Relaxed structures from a DFT study of these cases:
- MoO2Cl2 adsorbed on a full inhibitor layer of 3-hexyne (bound by hexyne + H* → C6H11*; 2.7 per nm²) on amorphous MoO3 with 4.1 OH per nm² (a model of molybdenum's native oxide)
- the reaction O-H* + MoO2Cl2 → O-MoO2Cl* + HCl at a full inhibitor layer of 3-hexyne (bound by hexyne + H* → C6H11*; 2.7 per nm²) on amorphous MoO3 with 4.1 OH per nm² (a model of molybdenum's native oxide)
- the reaction O-[C6H11]* + MoO2Cl2 → O-MoOCl2(O[C6H11])* at a full inhibitor layer of 3-hexyne (bound by hexyne + H* → C6H11*; 2.7 per nm²) on amorphous MoO3 with 4.1 OH per nm² (a model of molybdenum's native oxide)
- MoO2Cl2 adsorbed on a full inhibitor layer of 3-hexyne (bound by hexyne + H* → C6H11*; 2.7 per nm²), less one molecule per cell, on amorphous MoO3 with 4.1 OH per nm² (a model of molybdenum's native oxide)
- the reaction O-H* + MoO2Cl2 → O-MoO2Cl* + HCl at a full inhibitor layer of 3-hexyne (bound by hexyne + H* → C6H11*; 2.7 per nm²), less one molecule per cell, on amorphous MoO3 with 4.1 OH per nm² (a model of molybdenum's native oxide)
- the reaction O-[C6H11]* + MoO2Cl2 → O-MoO2Cl* + [C6H11]Cl at a full inhibitor layer of 3-hexyne (bound by hexyne + H* → C6H11*; 2.7 per nm²), less one molecule per cell, on amorphous MoO3 with 4.1 OH per nm² (a model of molybdenum's native oxide)

They can include metastable forms and reference structures, such as a clean host or a free molecule. Learned potentials proposed many of the starting structures, and made any amorphous part.

A slab (C18Cl2H36Mo25O77), relaxed in r2SCAN+rVV10 with the first 43 atoms held:
158
Lattice="13 0 0 -6.5 11.2583 0 0 0 30" pbc="T T F"
O -2.151 4.494 6
O -0.95 9.185 7.229
O 8.567 1.091 7.396
Mo -2.117 4.834 7.626
O -1.539 6.527 7.747
O 6.435 5.624 7.984
O 9.152 5.327 8.115
O -0.499 4.087 8.322
O 10.257 3.019 8.43
O 5.813 8.746 8.506
O 2.169 2.164 8.592
O 3.189 4.625 8.637
Mo -1.074 8.255 8.609
O 0.763 7.199 8.722
Mo 8.963 1.84 8.828
O 2.924 8.847 8.979
O 7.749 3.328 9.081
Mo 7.602 5.463 9.164
O -2.623 8.65 9.317
O 4.824 2.537 9.488
Mo 2.947 3.269 9.6
O 0.022 9.267 9.84
O 9.829 0.616 9.915
O -0.38 1.605 9.937
O 7.693 7.056 9.885
Mo 1.635 8.255 9.87
Mo -0.291 3.282 9.985
O -5.095 9.765 10.029
O 7.378 1.193 10.089
Mo 6.277 8.704 10.109
O -2.503 11.09 10.23
Mo 6.331 2.698 10.397
O 1.331 3.843 10.587
O 6.424 4.612 10.554
O -1.199 6.78 10.633
O 5.244 7.024 10.683
O 5.21 9.742 10.908
Mo -3.538 9.984 10.949
O 9.081 5.018 10.977
O -1.529 3.874 11.064
O 2.178 7.141 11.236
O 3.85 4.557 11.278
O 2.118 9.838 11.312
O 3.039 2.052 11.45
Mo 9.023 0.253 11.624
O 9.064 2.455 11.723
Mo 4.912 5.756 11.885
O -2.701 8.598 11.991
O 5.973 2.44 12.054
Mo 9.659 4.047 12.293
Mo -1.502 7.235 12.255
O -4.09 10.896 12.348
O 7.158 8.271 12.383
O 10.321 0.199 12.667
O 7.53 0.501 12.84
O 0.161 7.731 12.778
O 0.855 2.072 13.019
O -2.141 5.762 12.955
Mo 2.755 1.708 13.136
O 6.102 5.063 13.071
O 3.937 6.688 13.078
Mo 1.993 7.14 13.211
O 11.099 3.124 13.491
O 4.56 0.75 13.599
O 8.599 4.425 13.625
O 3.323 3.104 13.876
Mo 6.286 1.164 13.983
O 1.54 5.714 13.988
Mo 7.096 8.371 14.116
Mo -0.513 2.318 14.248
O 2.251 8.374 14.364
O -1.854 8.037 14.471
O 6.598 2.837 14.633
O 5.751 9.393 14.631
O 6.922 6.73 14.794
O -4.387 8.965 14.81
O 2.155 0.756 14.885
O 12.003 0.799 14.932
Mo 6.675 4.746 14.915
H -2.275 10.73 14.932
H 2.869 9.732 15.014
O 6.565 0.206 15.329
O 3.323 10.524 15.401
O 0.071 3.303 15.521
O 5.223 4.848 15.724
O -2.496 10.382 15.817
H 0.409 6.709 16.049
Mo -2.618 8.287 15.981
H -0.799 4.534 16.143
O 7.898 4.738 16.238
O 10 3.117 16.297
O -3.456 6.736 16.262
Mo 4.939 10.418 16.276
O -1.437 5.242 16.426
H 2.898 6.944 16.407
Mo -4.333 11.094 16.429
O -6.068 10.703 16.655
H 1.824 4.703 16.796
Mo 9.819 4.715 16.797
C 0.86 7.226 16.889
O -1.214 8.225 17.117
O 4.778 8.958 17.085
C 2.23 6.79 17.261
H 7.415 7.396 17.261
O -3.876 9.303 17.387
O 11.122 0.386 17.588
O 2.545 0.959 17.616
C 2.224 5.297 17.62
C 0.079 8.091 17.553
H -0.038 2.057 17.724
H 1.352 10.589 17.674
H 3.236 4.947 17.825
H 5.077 6.506 17.835
H -0.382 10.797 17.89
H 2.637 7.382 18.083
C 7.442 7.864 18.24
C -4.695 8.862 18.439
C 0.526 10.427 18.37
O 9.68 4.688 18.531
H 1.607 5.122 18.503
H 6.273 5.358 18.451
C 11.364 1.147 18.689
C -0.604 2.007 18.65
C 5.633 6.201 18.722
C 0.391 8.947 18.734
H 1.311 8.58 19.19
H 1.982 2.715 19.321
C 6.456 7.364 19.257
H 0.701 11.021 19.268
H 9.391 1.125 19.426
H -0.223 3.923 19.42
H 3.694 9.994 19.423
H -2.505 10.353 19.362
H 4.922 5.847 19.47
H 5.784 8.184 19.538
H -0.405 8.816 19.471
H -5.003 10.66 19.511
C -4.545 9.675 19.681
C 10.393 0.872 19.79
C -0.146 2.883 19.76
Cl -1.497 6.294 19.907
C -3.098 9.858 20.132
C 1.306 2.618 20.17
H 6.972 7.07 20.176
C 3.922 10.671 20.248
Cl 7.781 3.704 20.33
H -2.644 8.891 20.356
H -5.127 9.191 20.467
H 10.598 1.542 20.625
H 1.42 1.61 20.572
H -0.798 2.8 20.63
H 4.906 10.406 20.641
Mo 9.639 5.077 20.656
H 1.612 3.328 20.939
H -3.057 10.472 21.032
H 3.187 10.505 21.036
O 8.88 6.348 21.455
O 10.418 4.152 21.823

A slab (C18Cl2H36Mo25O77), relaxed in r2SCAN+rVV10 with the first 43 atoms held:
158
Lattice="13 0 0 -6.5 11.2583 0 0 0 30" pbc="T T F"
O -2.151 4.494 6
O -0.95 9.185 7.229
O 8.567 1.091 7.396
Mo -2.117 4.834 7.626
O -1.539 6.527 7.747
O 6.435 5.624 7.984
O 9.152 5.327 8.115
O -0.499 4.087 8.322
O 10.257 3.019 8.43
O 5.813 8.746 8.506
O 2.169 2.164 8.592
O 3.189 4.625 8.637
Mo -1.074 8.255 8.609
O 0.763 7.199 8.722
Mo 8.963 1.84 8.828
O 2.924 8.847 8.979
O 7.749 3.328 9.081
Mo 7.602 5.463 9.164
O -2.623 8.65 9.317
O 4.824 2.537 9.488
Mo 2.947 3.269 9.6
O 0.022 9.267 9.84
O 9.829 0.616 9.915
O -0.38 1.605 9.937
O 7.693 7.056 9.885
Mo 1.635 8.255 9.87
Mo -0.291 3.282 9.985
O -5.095 9.765 10.029
O 7.378 1.193 10.089
Mo 6.277 8.704 10.109
O -2.503 11.09 10.23
Mo 6.331 2.698 10.397
O 1.331 3.843 10.587
O 6.424 4.612 10.554
O -1.199 6.78 10.633
O 5.244 7.024 10.683
O 5.21 9.742 10.908
Mo -3.538 9.984 10.949
O 9.081 5.018 10.977
O -1.529 3.874 11.064
O 2.178 7.141 11.236
O 3.85 4.557 11.278
O 2.118 9.838 11.312
O 3.032 2.052 11.45
Mo 9.019 0.253 11.624
O 9.071 2.457 11.72
Mo 4.911 5.756 11.883
O -2.711 8.59 11.976
O 5.974 2.443 12.054
Mo 9.669 4.048 12.289
Mo -1.5 7.24 12.255
O -4.087 10.897 12.349
O 7.175 8.267 12.361
O 10.318 0.199 12.667
O 7.53 0.507 12.848
O 0.17 7.73 12.766
O -2.137 5.766 12.95
O 0.835 2.044 13.01
Mo 2.739 1.706 13.135
O 6.107 5.068 13.071
O 3.932 6.679 13.078
Mo 1.982 7.108 13.21
O 11.094 3.107 13.517
O 4.56 0.763 13.607
O 8.616 4.421 13.629
O 3.298 3.107 13.876
O 1.514 5.658 13.93
Mo 6.285 1.177 13.988
Mo 7.109 8.381 14.093
Mo -0.529 2.263 14.252
O -1.826 8.125 14.42
O 2.228 8.301 14.412
O 6.583 2.858 14.63
O 5.741 9.377 14.581
O 6.96 6.735 14.783
O -4.396 9.028 14.785
O 11.958 0.746 14.933
O 2.135 0.761 14.878
Mo 6.683 4.765 14.909
H -2.274 10.776 14.944
H 2.834 9.655 15.04
O 6.566 0.236 15.347
O 3.297 10.45 15.419
O 0.06 3.226 15.535
O 5.249 4.889 15.744
O -2.498 10.416 15.823
H -0.842 4.536 15.897
Mo -2.618 8.317 15.929
O -1.513 5.257 16.026
H 0.438 6.649 16.017
O -3.507 6.801 16.094
O 7.929 4.721 16.222
Mo 4.924 10.368 16.263
H 2.116 4.689 16.411
Mo -4.356 11.1 16.426
O 10.035 3.089 16.573
H 2.916 7.025 16.615
O -6.082 10.672 16.637
Mo 9.842 4.759 16.72
C 0.827 7.089 16.929
O 4.841 8.874 17.022
O -1.248 8.124 17.093
C 2.186 6.652 17.345
C 2.281 5.122 17.399
H 7.67 7.245 17.404
O -3.857 9.332 17.384
O 11.108 0.275 17.638
O 2.474 0.983 17.612
C 0.006 7.905 17.605
H 3.269 4.812 17.741
H 1.265 10.364 17.972
H 1.529 4.715 18.077
H 5.276 6.408 18.138
H -0.482 10.557 18.067
H 0.047 1.743 18.327
H 2.465 7.087 18.308
O 9.857 5.115 18.413
C 7.662 7.763 18.357
H 6.536 5.221 18.494
C -4.611 8.874 18.474
C 0.39 10.165 18.595
C 11.348 0.684 18.915
C 5.939 6.032 18.919
C 0.241 8.666 18.864
C -0.571 1.437 19.167
H 3.695 9.4 19.204
H 1.136 8.274 19.349
H -2.62 10.716 19.269
O -0.714 5.019 19.405
C 6.835 7.146 19.448
H 9.344 0.503 19.52
H -0.599 8.482 19.539
H -5.134 10.67 19.465
H 0.494 10.716 19.532
H 5.324 5.61 19.716
C -4.537 9.77 19.669
C 10.328 0.206 19.896
H 6.219 7.909 19.932
H 1.214 3.423 19.986
H 1.998 1.85 20.127
C 3.861 9.954 20.129
C -3.124 10.182 20.074
H 7.497 6.749 20.228
Mo -2.098 5.256 20.345
O -2.537 6.885 20.313
H -2.533 9.308 20.34
C -0.131 1.826 20.547
H -5.028 9.256 20.497
H 4.829 9.647 20.533
C 1.236 2.498 20.563
H 10.477 0.744 20.833
Cl 9.309 3.609 20.76
H 3.09 9.663 20.844
H -3.163 10.848 20.937
H -0.874 2.489 21.005
H -0.115 0.937 21.189
H 1.532 2.743 21.584
Cl -1.219 5.071 22.445

A slab (C18Cl2H36Mo25O77), relaxed in r2SCAN+rVV10 with the first 43 atoms held:
158
Lattice="13 0 0 -6.5 11.2583 0 0 0 30" pbc="T T F"
O -2.151 4.494 6
O -0.95 9.185 7.229
O 8.567 1.091 7.396
Mo -2.117 4.834 7.626
O -1.539 6.527 7.747
O 6.435 5.624 7.984
O 9.152 5.327 8.115
O -0.499 4.087 8.322
O 10.257 3.019 8.43
O 5.813 8.746 8.506
O 2.169 2.164 8.592
O 3.189 4.625 8.637
Mo -1.074 8.255 8.609
O 0.763 7.199 8.722
Mo 8.963 1.84 8.828
O 2.924 8.847 8.979
O 7.749 3.328 9.081
Mo 7.602 5.463 9.164
O -2.623 8.65 9.317
O 4.824 2.537 9.488
Mo 2.947 3.269 9.6
O 0.022 9.267 9.84
O 9.829 0.616 9.915
O -0.38 1.605 9.937
O 7.693 7.056 9.885
Mo 1.635 8.255 9.87
Mo -0.291 3.282 9.985
O -5.095 9.765 10.029
O 7.378 1.193 10.089
Mo 6.277 8.704 10.109
O -2.503 11.09 10.23
Mo 6.331 2.698 10.397
O 1.331 3.843 10.587
O 6.424 4.612 10.554
O -1.199 6.78 10.633
O 5.244 7.024 10.683
O 5.21 9.742 10.908
Mo -3.538 9.984 10.949
O 9.081 5.018 10.977
O -1.529 3.874 11.064
O 2.178 7.141 11.236
O 3.85 4.557 11.278
O 2.118 9.838 11.312
O 3.029 2.054 11.459
Mo 9.018 0.254 11.622
O 9.071 2.457 11.719
Mo 4.911 5.756 11.885
O -2.701 8.597 11.984
O 5.971 2.445 12.054
Mo 9.665 4.048 12.29
Mo -1.5 7.239 12.256
O 7.207 8.271 12.337
O -4.088 10.896 12.35
O 10.32 0.203 12.662
O 7.528 0.513 12.841
O 0.167 7.726 12.77
O 0.832 2.045 13.026
O -2.143 5.767 12.953
Mo 2.739 1.707 13.143
O 6.106 5.068 13.068
O 3.933 6.68 13.08
Mo 1.984 7.112 13.21
O 11.089 3.12 13.524
O 4.553 0.769 13.614
O 8.601 4.42 13.62
O 3.292 3.11 13.883
Mo 6.284 1.182 13.983
O 1.523 5.672 13.954
Mo 7.136 8.387 14.068
Mo -0.53 2.285 14.264
O -1.826 8.093 14.445
O 2.23 8.322 14.393
O 5.772 9.405 14.541
O 6.595 2.856 14.635
O 6.974 6.746 14.759
O -4.368 9.015 14.768
O 2.134 0.766 14.905
Mo 6.708 4.768 14.905
O 11.954 0.777 14.953
H 2.83 9.683 14.997
H -2.282 10.788 14.969
O 6.565 0.225 15.33
O 3.301 10.479 15.36
O 0.06 3.252 15.547
O 5.266 4.898 15.73
O -2.506 10.423 15.847
H -0.839 4.526 16.021
Mo -2.592 8.328 15.96
H 0.415 6.641 16.09
O 7.942 4.748 16.223
O -1.482 5.255 16.218
O -3.466 6.814 16.207
Mo 4.92 10.33 16.222
H 2.917 6.937 16.442
Mo -4.372 11.09 16.443
O 10.002 3.109 16.646
O -6.101 10.659 16.633
H 1.939 4.664 16.798
Mo 9.832 4.777 16.835
C 0.871 7.182 16.912
O 4.79 8.809 16.917
O -1.191 8.234 17.105
H 7.357 7.447 17.192
C 2.247 6.761 17.29
O -3.9 9.296 17.367
C 0.105 8.083 17.541
O 11.084 0.187 17.631
C 2.285 5.268 17.64
H 1.336 10.625 17.618
O 2.459 0.946 17.652
H -0.249 2.034 17.83
H -0.402 10.782 17.839
H 3.304 4.959 17.878
H 5.851 5.544 18.014
H 2.638 7.357 18.117
C 7.432 7.835 18.204
C 0.518 10.444 18.319
C -4.683 8.807 18.43
H 1.647 5.055 18.5
O 9.792 5.084 18.535
C 0.43 8.965 18.7
C 11.371 0.817 18.797
C -0.714 1.8 18.784
C 6.281 5.74 18.998
H 7.215 5.186 19.079
H 5.525 7.736 19.099
H 1.372 8.627 19.135
C 6.495 7.237 19.204
H 0.678 11.054 19.209
H 4.049 9.456 19.326
H -2.395 10.185 19.305
H -0.339 8.824 19.463
H -4.852 10.561 19.596
H -0.006 3.574 19.667
H 5.592 5.344 19.747
C -4.435 9.551 19.699
H 9.536 0.436 19.76
H 1.8 1.835 19.939
C 10.6 0.275 19.956
C -0.252 2.558 19.982
Cl -0.974 6.105 19.997
C -2.959 9.653 20.073
H 6.84 7.426 20.221
H -2.526 8.659 20.198
C 4.362 10.047 20.188
H 5.424 9.855 20.356
Cl 8.873 3.195 20.476
H -4.992 9.06 20.498
C 0.982 1.942 20.653
H -1.054 2.639 20.722
H 10.846 0.854 20.846
Mo -2.928 5.147 20.782
O 8.982 6.401 21.034
H -2.841 10.196 21.012
H 0.748 0.954 21.054
H 3.809 9.693 21.06
H 1.319 2.574 21.476
O -2.342 4.762 22.309

A slab (C18H36Mo24O75), relaxed in r2SCAN+rVV10 with the first 43 atoms held:
153
Lattice="13 0 0 -6.5 11.2583 0 0 0 30" pbc="T T F"
O -2.151 4.494 6
O -0.95 9.185 7.229
O 8.567 1.091 7.396
Mo -2.117 4.834 7.626
O -1.539 6.527 7.747
O 6.435 5.624 7.984
O 9.152 5.327 8.115
O -0.499 4.087 8.322
O 10.257 3.019 8.43
O 5.813 8.746 8.506
O 2.169 2.164 8.592
O 3.189 4.625 8.637
Mo -1.074 8.255 8.609
O 0.763 7.199 8.722
Mo 8.963 1.84 8.828
O 2.924 8.847 8.979
O 7.749 3.328 9.081
Mo 7.602 5.463 9.164
O -2.623 8.65 9.317
O 4.824 2.537 9.488
Mo 2.947 3.269 9.6
O 0.022 9.267 9.84
O 9.829 0.616 9.915
O -0.38 1.605 9.937
O 7.693 7.056 9.885
Mo 1.635 8.255 9.87
Mo -0.291 3.282 9.985
O -5.095 9.765 10.029
O 7.378 1.193 10.089
Mo 6.277 8.704 10.109
O -2.503 11.09 10.23
Mo 6.331 2.698 10.397
O 1.331 3.843 10.587
O 6.424 4.612 10.554
O -1.199 6.78 10.633
O 5.244 7.024 10.683
O 5.21 9.742 10.908
Mo -3.538 9.984 10.949
O 9.081 5.018 10.977
O -1.529 3.874 11.064
O 2.178 7.141 11.236
O 3.85 4.557 11.278
O 2.118 9.838 11.312
O 3.01 2.057 11.444
Mo 9.017 0.255 11.623
O 9.064 2.451 11.72
Mo 4.911 5.754 11.887
O -2.687 8.612 12.007
O 5.99 2.449 12.055
Mo 9.661 4.043 12.29
Mo -1.499 7.243 12.254
O -4.11 10.892 12.338
O 7.221 8.249 12.375
O 10.323 0.203 12.656
O 0.166 7.731 12.779
O 7.532 0.49 12.869
O 0.815 2.004 13.038
O -2.164 5.786 12.958
Mo 2.723 1.704 13.128
O 6.097 5.068 13.071
O 3.921 6.674 13.082
Mo 1.972 7.075 13.211
O 4.551 0.809 13.494
O 11.112 3.157 13.483
O 8.594 4.413 13.618
O 3.251 3.111 13.879
O 1.492 5.61 13.883
Mo 6.243 1.155 13.958
Mo 7.154 8.358 14.105
Mo -0.541 2.303 14.269
O -1.806 8.066 14.539
O 2.21 8.227 14.461
O 6.581 2.806 14.623
O 5.798 9.387 14.567
O 6.968 6.723 14.791
O -4.339 8.983 14.823
O 2.222 0.713 14.893
O 11.939 0.788 14.946
Mo 6.705 4.728 14.917
H 2.878 9.561 14.991
O 6.39 0.167 15.334
O 3.35 10.379 15.312
O 0.113 3.262 15.519
O 5.264 4.836 15.747
H -1.694 10.772 15.676
H -0.706 4.622 16.046
Mo -2.662 8.237 16.007
O -2.458 10.318 16.085
O 10.071 3.067 16.197
O 7.92 4.667 16.216
O -3.518 6.692 16.181
Mo 4.94 10.359 16.218
O -1.363 5.293 16.35
H 3.216 6.519 16.326
H 0.863 7.532 16.343
Mo -4.328 11.064 16.436
O -6.08 10.694 16.597
Mo 9.907 4.674 16.725
O 4.847 8.873 17.002
H 2.34 5.246 17.176
C 2.936 6.15 17.313
H 7.52 7.132 17.338
O -1.375 8.026 17.264
C 0.875 7.548 17.429
O -4.018 9.234 17.428
O 11.012 0.276 17.542
O 2.458 0.955 17.628
H 3.855 5.879 17.833
C -0.284 7.831 18.044
H 0.095 1.536 18.075
C 2.168 7.219 18.087
H 2.79 8.123 18.133
H 6.269 5.148 18.285
C 7.404 7.676 18.27
H 9.068 1.828 18.414
H 0.049 4.517 18.354
O 9.795 4.612 18.411
C -4.897 8.804 18.42
C 11.087 1.246 18.494
C -0.735 1.847 18.703
H 1.424 3.488 18.761
H 5.432 7.396 18.984
H 2.551 10.667 19.036
H 2.006 6.904 19.121
C 9.77 1.456 19.168
C 0.521 3.954 19.161
H -5.448 10.682 19.227
C 6.508 5.555 19.27
C 6.448 7.082 19.255
H -2.928 10.484 19.443
H 7.506 5.203 19.538
H -2.588 7.136 19.465
C -0.57 7.953 19.505
C -4.971 9.757 19.573
C -0.427 2.893 19.722
H -0.889 8.982 19.704
C 9.217 0.175 19.795
H -1.342 5.945 19.808
H 9.879 2.241 19.915
H 0.819 4.659 19.94
H 5.792 5.144 19.983
C -1.642 6.977 19.986
H -1.341 3.358 20.094
H 0.363 7.805 20.051
C -3.617 10.096 20.194
H 8.262 0.375 20.282
H 6.633 7.467 20.26
H 7.359 9.342 20.326
H 3.404 11.031 20.541
H 0.058 2.414 20.584
H -3.168 9.215 20.653
H -3.734 10.861 20.963
H -1.822 7.106 21.055

A slab (C18ClH35Mo25O77), relaxed in r2SCAN+rVV10 with the first 43 atoms held:
156
Lattice="13 0 0 -6.5 11.2583 0 0 0 30" pbc="T T F"
O -2.151 4.494 6
O -0.95 9.185 7.229
O 8.567 1.091 7.396
Mo -2.117 4.834 7.626
O -1.539 6.527 7.747
O 6.435 5.624 7.984
O 9.152 5.327 8.115
O -0.499 4.087 8.322
O 10.257 3.019 8.43
O 5.813 8.746 8.506
O 2.169 2.164 8.592
O 3.189 4.625 8.637
Mo -1.074 8.255 8.609
O 0.763 7.199 8.722
Mo 8.963 1.84 8.828
O 2.924 8.847 8.979
O 7.749 3.328 9.081
Mo 7.602 5.463 9.164
O -2.623 8.65 9.317
O 4.824 2.537 9.488
Mo 2.947 3.269 9.6
O 0.022 9.267 9.84
O 9.829 0.616 9.915
O -0.38 1.605 9.937
O 7.693 7.056 9.885
Mo 1.635 8.255 9.87
Mo -0.291 3.282 9.985
O -5.095 9.765 10.029
O 7.378 1.193 10.089
Mo 6.277 8.704 10.109
O -2.503 11.09 10.23
Mo 6.331 2.698 10.397
O 1.331 3.843 10.587
O 6.424 4.612 10.554
O -1.199 6.78 10.633
O 5.244 7.024 10.683
O 5.21 9.742 10.908
Mo -3.538 9.984 10.949
O 9.081 5.018 10.977
O -1.529 3.874 11.064
O 2.178 7.141 11.236
O 3.85 4.557 11.278
O 2.118 9.838 11.312
O 3.039 2.063 11.446
Mo 8.98 0.261 11.621
O 9.035 2.464 11.734
Mo 4.917 5.753 11.886
O 5.964 2.453 12.048
O -2.704 8.598 11.995
Mo 9.677 4.044 12.281
Mo -1.492 7.244 12.255
O -4.105 10.888 12.348
O 7.207 8.266 12.391
O 10.274 0.225 12.672
O 7.468 0.476 12.837
O 0.174 7.747 12.766
O 0.817 1.956 12.998
O -2.121 5.771 12.953
Mo 2.745 1.687 13.115
O 6.124 5.088 13.061
O 3.924 6.67 13.084
Mo 1.979 7.092 13.21
O 11.127 3.11 13.456
O 4.522 0.813 13.571
O 8.646 4.463 13.624
O 3.172 3.107 13.905
O 1.488 5.64 13.901
Mo 6.246 1.137 14.011
Mo 7.103 8.374 14.115
Mo -0.523 2.265 14.238
O 2.216 8.262 14.445
O -1.811 8.071 14.488
O 6.728 2.812 14.576
O 5.701 9.353 14.558
O 6.991 6.741 14.785
O 2.105 0.699 14.919
O 11.967 0.751 14.946
Mo 6.766 4.702 14.89
O -4.428 9.094 14.872
H 2.803 9.606 14.992
O 6.53 0.159 15.342
O 3.279 10.423 15.327
O 0.141 3.248 15.466
O 5.319 4.815 15.713
H -0.679 4.693 15.908
Mo -2.588 8.302 15.991
O -2.597 10.278 16.028
O 10.131 3.132 16.161
O 7.968 4.712 16.209
O -1.331 5.373 16.19
O -3.498 6.781 16.189
Mo 4.882 10.353 16.192
O 4.697 2.193 16.307
H 3.294 6.528 16.305
H 0.924 7.531 16.332
Mo -4.332 10.879 16.314
O -6.073 10.577 16.576
Mo 9.959 4.747 16.663
H 2.322 5.223 16.983
O 4.754 8.883 17.002
C 2.952 6.078 17.237
O -1.29 8.138 17.238
H 7.595 6.961 17.37
C 0.926 7.518 17.418
O 11.06 0.299 17.519
O -4.084 9.161 17.506
O 2.564 0.858 17.7
H 3.827 5.706 17.768
Mo 4.217 1.722 17.851
H 0.115 1.637 17.983
C -0.221 7.852 18.028
C 2.192 7.101 18.079
H 2.836 7.981 18.216
H -0.041 4.62 18.316
H 6.304 4.973 18.261
C 7.367 7.534 18.261
H 9.073 1.707 18.436
O 9.916 4.696 18.354
C -5.018 8.717 18.41
C 11.132 1.276 18.462
C -0.704 1.914 18.64
H 1.4 3.676 18.706
Cl 5.842 0.459 18.784
O 4.005 3.112 18.773
H 5.362 7.198 18.857
C 0.468 4.074 19.113
H 1.994 6.707 19.079
H -5.587 10.641 19.102
C 9.832 1.441 19.18
C 6.488 5.406 19.247
C 6.372 6.929 19.196
H 2.768 10.6 19.226
H -2.588 7.307 19.411
C -0.516 7.968 19.487
C -5.249 9.691 19.529
H 7.487 5.099 19.563
C -0.409 2.954 19.668
H -0.756 9.016 19.701
H -3.148 10.198 19.746
H -1.446 6.025 19.78
C 9.411 0.171 19.921
H 9.914 2.284 19.865
H 0.727 4.784 19.901
H 5.755 4.981 19.935
C -1.667 7.077 19.949
H 0.398 7.739 20.038
H -1.333 3.368 20.078
H 6.478 7.342 20.202
H 6.931 9.337 20.153
H 8.47 0.332 20.448
C -3.999 9.932 20.377
H 0.121 2.48 20.506
H 3.667 11.134 20.652
H -3.727 9.035 20.935
H -1.855 7.226 21.014
H -4.163 10.742 21.089

A slab (C18Cl2H36Mo25O77), relaxed in r2SCAN+rVV10 with the first 43 atoms held:
158
Lattice="13 0 0 -6.5 11.2583 0 0 0 30" pbc="T T F"
O -2.151 4.494 6
O -0.95 9.185 7.229
O 8.567 1.091 7.396
Mo -2.117 4.834 7.626
O -1.539 6.527 7.747
O 6.435 5.624 7.984
O 9.152 5.327 8.115
O -0.499 4.087 8.322
O 10.257 3.019 8.43
O 5.813 8.746 8.506
O 2.169 2.164 8.592
O 3.189 4.625 8.637
Mo -1.074 8.255 8.609
O 0.763 7.199 8.722
Mo 8.963 1.84 8.828
O 2.924 8.847 8.979
O 7.749 3.328 9.081
Mo 7.602 5.463 9.164
O -2.623 8.65 9.317
O 4.824 2.537 9.488
Mo 2.947 3.269 9.6
O 0.022 9.267 9.84
O 9.829 0.616 9.915
O -0.38 1.605 9.937
O 7.693 7.056 9.885
Mo 1.635 8.255 9.87
Mo -0.291 3.282 9.985
O -5.095 9.765 10.029
O 7.378 1.193 10.089
Mo 6.277 8.704 10.109
O -2.503 11.09 10.23
Mo 6.331 2.698 10.397
O 1.331 3.843 10.587
O 6.424 4.612 10.554
O -1.199 6.78 10.633
O 5.244 7.024 10.683
O 5.21 9.742 10.908
Mo -3.538 9.984 10.949
O 9.081 5.018 10.977
O -1.529 3.874 11.064
O 2.178 7.141 11.236
O 3.85 4.557 11.278
O 2.118 9.838 11.312
O 3.056 2.055 11.439
Mo 9.018 0.254 11.615
O 9.069 2.453 11.704
Mo 4.915 5.752 11.886
O -2.711 8.591 11.983
O 5.977 2.438 12.055
Mo 9.662 4.041 12.287
Mo -1.509 7.234 12.258
O -4.087 10.908 12.342
O 7.153 8.27 12.376
O 10.323 0.203 12.648
O 7.532 0.502 12.844
O 0.16 7.715 12.782
O -2.152 5.761 12.949
O 0.878 2.129 12.981
Mo 2.766 1.724 13.127
O 6.09 5.059 13.09
O 3.929 6.679 13.076
Mo 1.977 7.09 13.206
O 11.076 3.112 13.514
O 4.562 0.744 13.602
O 8.586 4.394 13.612
O 3.362 3.114 13.86
O 1.519 5.626 13.902
Mo 6.286 1.156 13.985
Mo 7.113 8.346 14.111
Mo -0.515 2.271 14.2
O 2.215 8.267 14.43
O -1.86 8.099 14.454
O 6.596 2.828 14.642
O 12.002 0.691 14.743
O 5.706 9.256 14.66
O 7.066 6.682 14.781
O -4.417 9.051 14.783
O 2.132 0.804 14.873
Mo 6.734 4.735 14.916
H 2.826 9.597 14.976
H -2.3 10.802 14.96
O 6.569 0.198 15.335
O 3.327 10.412 15.278
O 0 3.15 15.564
O 5.291 4.886 15.734
O -2.533 10.452 15.842
H 0.327 6.557 16.021
Mo -2.62 8.343 15.976
H -0.951 4.424 16.217
O -3.497 6.853 16.235
Mo 4.891 10.455 16.209
O 7.962 4.662 16.264
O -1.598 5.161 16.323
Mo -4.398 11.133 16.416
H 1.98 4.569 16.454
H 2.848 6.903 16.498
O -6.145 10.715 16.576
C 0.776 7.026 16.89
Mo 9.742 4.8 17.085
O -1.226 8.205 17.129
H 5.584 1.686 17.2
H 7.349 7.517 17.234
O 4.735 9.11 17.196
O 10.999 0.604 17.323
C 2.142 6.576 17.273
O 9.984 3.113 17.352
C 2.222 5.052 17.402
O -3.913 9.373 17.375
O 2.375 1.001 17.623
C 0.042 7.917 17.569
H 3.232 4.75 17.683
H 0.792 10.575 17.726
H 4.991 3.21 17.884
H 4.999 6.671 17.879
H 2.233 9.574 17.91
C 5.366 2.215 18.13
H 1.527 4.68 18.155
H 2.467 7.057 18.198
C 7.414 7.942 18.232
H 6.214 5.454 18.28
C -4.706 8.92 18.44
C 1.32 9.905 18.407
H 7.396 2.879 18.498
O -0.499 2.984 18.474
H 4.568 1.676 18.64
O 9.629 5.456 18.631
C 5.613 6.27 18.687
Mo 11.426 1.736 18.812
C 0.452 8.7 18.778
C 6.618 2.295 18.999
H 7.025 1.289 19.141
C 6.502 7.359 19.271
H -0.444 9.025 19.307
H -2.404 10.25 19.342
H 1.6 10.465 19.302
H 4.952 5.842 19.443
H 1 8.04 19.454
H -4.85 10.681 19.614
O 12.331 0.642 19.715
H 5.879 8.15 19.704
C -4.46 9.661 19.71
H 7.619 4.522 20.089
H 7.097 6.952 20.097
C -2.984 9.715 20.097
H -2.574 8.707 20.198
Cl 9.861 2.379 20.318
C 6.388 2.909 20.34
H -5.047 9.184 20.497
C 6.939 4.035 20.786
H -2.854 10.239 21.043
Cl 5.286 1.99 21.352
H 6.143 5.594 21.976
H 8.66 5.772 22.007
C 6.771 4.702 22.106
C 8.115 5.124 22.698
H 6.234 4.047 22.794
H 8.743 4.254 22.895
H 7.98 5.666 23.635
